Relaxed crystal structures

HgCdO2 (C2/m), relaxed in r2SCAN:
{"group": "C2/m", "cell": {"a": 6.047, "b": 3.475, "c": 6.311, "beta": 101.67}, "sites": [["Hg", "2a", 0, 0, 0], ["Cd", "2d", 0, 0.5, 0.5], ["O", "4i", 0.1278, 0, 0.3142]]}
